Relaxed crystal structures

Eu(OH)2I (P21/m), relaxed in r2SCAN+rVV10:
{"group": "P2_1/m", "cell": {"a": 6.315, "b": 3.872, "c": 7.669, "beta": 108.52}, "sites": [["Eu", "2e", 0.2085, 0.25, 0.4047], ["O", "2e", 0.0523, 0.25, 0.6492], ["O", "2e", 0.6036, 0.25, 0.4237], ["H", "2e", 0.1529, 0.25, 0.7743], ["H", "2e", 0.6197, 0.25, 0.3024], ["I", "2e", 0.7283, 0.25, 0.9448]]}

Eu(OH)3 (P63/m), relaxed in r2SCAN+rVV10:
{"group": "P6_3/m", "cell": {"a": 6.312, "c": 3.632}, "sites": [["Eu", "2c", "1/3", "2/3", 0.25], ["O", "6h", 0.3915, 0.3087, 0.25], ["H", "6h", 0.2738, 0.1362, 0.25]]}

EuAsO4 (I41/amd), relaxed in r2SCAN+rVV10:
{"group": "I4_1/amd", "origin": 2, "cell": {"a": 7.162, "c": 6.369}, "sites": [["Eu", "4a", 0, 0.75, 0.125], ["As", "4b", 0, 0.25, 0.375], ["O", "16h", 0, 0.4301, 0.2041]]}

EuPO4 (I41/amd), relaxed in r2SCAN+rVV10:
{"group": "I4_1/amd", "origin": 2, "cell": {"a": 7.006, "c": 6.122}, "sites": [["Eu", "4a", 0, 0.75, 0.125], ["P", "4b", 0, 0.25, 0.375], ["O", "16h", 0, 0.4229, 0.2194]]}

Ba2EuSbO6 (I4/m), relaxed in r2SCAN+rVV10:
{"group": "I4/m", "cell": {"a": 5.98, "c": 8.527}, "sites": [["Ba", "4d", 0, 0.5, 0.25], ["Eu", "2a", 0, 0, 0], ["Sb", "2b", 0, 0, 0.5], ["O", "4e", 0, 0, 0.2668], ["O", "8h", 0.2394, 0.2929, 0]]}

EuVO4 (I41/amd), relaxed in r2SCAN+rVV10:
{"group": "I4_1/amd", "origin": 2, "cell": {"a": 7.216, "c": 6.349}, "sites": [["Eu", "4a", 0, 0.75, 0.125], ["V", "4b", 0, 0.25, 0.375], ["O", "16h", 0, 0.4322, 0.2035]]}

EuTaO4 (C2/c), relaxed in r2SCAN+rVV10:
{"group": "I2/a", "cell": {"a": 5.407, "b": 11.012, "c": 5.09, "beta": 95.6}, "sites": [["Eu", "4e", 0.25, 0.1189, 0], ["Ta", "4e", 0.25, 0.6489, 0], ["O", "8f", 0.013, 0.7198, 0.2193], ["O", "8f", 0.906, 0.4606, 0.2409]]}

Eu(OH)2Cl (P21/m), relaxed in r2SCAN+rVV10:
{"group": "P2_1/m", "cell": {"a": 6.053, "b": 3.798, "c": 6.759, "beta": 112.95}, "sites": [["Eu", "2e", 0.187, 0.25, 0.3673], ["O", "2e", 0.081, 0.25, 0.6689], ["O", "2e", 0.6049, 0.25, 0.4228], ["H", "2e", 0.2094, 0.25, 0.81], ["H", "2e", 0.615, 0.25, 0.2835], ["Cl", "2e", 0.7398, 0.25, 0.9374]]}

EuAsO4 (I41/a), relaxed in r2SCAN+rVV10:
{"group": "I4_1/a", "origin": 2, "cell": {"a": 5.058, "c": 11.325}, "sites": [["Eu", "4b", 0, 0.25, 0.625], ["As", "4a", 0, 0.25, 0.125], ["O", "16f", 0.1415, 0.0034, 0.2046]]}

EuAsO4 (I41/amd), relaxed in HSE06+D3:
{"group": "I4_1/amd", "origin": 2, "cell": {"a": 7.128, "c": 6.346}, "sites": [["Eu", "4a", 0, 0.75, 0.125], ["As", "4b", 0, 0.25, 0.375], ["O", "16h", 0, 0.4299, 0.2044]]}
